Relaxed point defects in Sc15Al5Pd4 (R3m)

Each is one defect in a periodic cell, named by the atoms that it adds and removes. Nearby atoms may have rearranged, and its site needn't be the most stable one. Unless it was free, the lattice is the bulk crystal's, which may come from another functional.

One interstitial N atom (Al10NPd8Sc30), relaxed in r2SCAN with the lattice free:
49
Lattice="4.3958 7.6137 0 4.3958 -7.6137 0 0 25.379 -14.7882" pbc="T T T"
Sc 4.4 26.068 -14.264
Sc 2.8 28.839 -14.264
Sc 6 28.839 -14.264
Al 4.4 22.84 -14.013
Sc 4.4 19.748 -13.419
Sc 1.723 24.385 -13.419
Sc 7.077 24.385 -13.419
N 4.4 27.915 -13.005
Sc 4.4 14.495 -11.665
Sc 1.569 19.399 -11.665
Sc 7.231 19.399 -11.665
Al 2.977 22.018 -11.704
Al 5.823 22.018 -11.704
Al 4.4 24.483 -11.704
Pd 4.4 17.764 -11.628
Sc 2.512 16.674 -10.125
Sc 6.287 16.674 -10.125
Sc 4.4 19.943 -10.125
Al 4.4 22.84 -9.312
Sc 4.4 10.783 -8.814
Sc 2.751 13.64 -8.814
Sc 6.049 13.64 -8.814
Pd 4.4 15.911 -8.396
Pd 2.795 18.69 -8.396
Pd 6.005 18.69 -8.396
Sc 4.4 5.669 -6.942
Sc 2.717 8.584 -6.942
Sc 6.083 8.584 -6.942
Al 4.4 17.764 -6.596
Sc 2.684 11.697 -6.01
Sc 6.116 11.697 -6.01
Sc 4.4 14.669 -6.01
Al 4.4 4.201 -4.306
Al 1.446 9.318 -4.306
Al 7.354 9.318 -4.306
Sc 2.783 6.679 -4.198
Sc 6.017 6.679 -4.198
Sc 4.4 9.479 -4.198
Pd 4.4 12.688 -4.203
Sc 4.4 -0.349 -2.698
Sc 1.901 3.979 -2.698
Sc 6.899 3.979 -2.698
Al 4.4 2.537 -1.936
Sc 1.659 0.954 -1.414
Sc 7.141 0.954 -1.414
Sc 4.4 5.701 -1.414
Pd 4.4 -4.403 -1.001
Pd 2.786 -1.608 -1.001
Pd 6.014 -1.608 -1.001
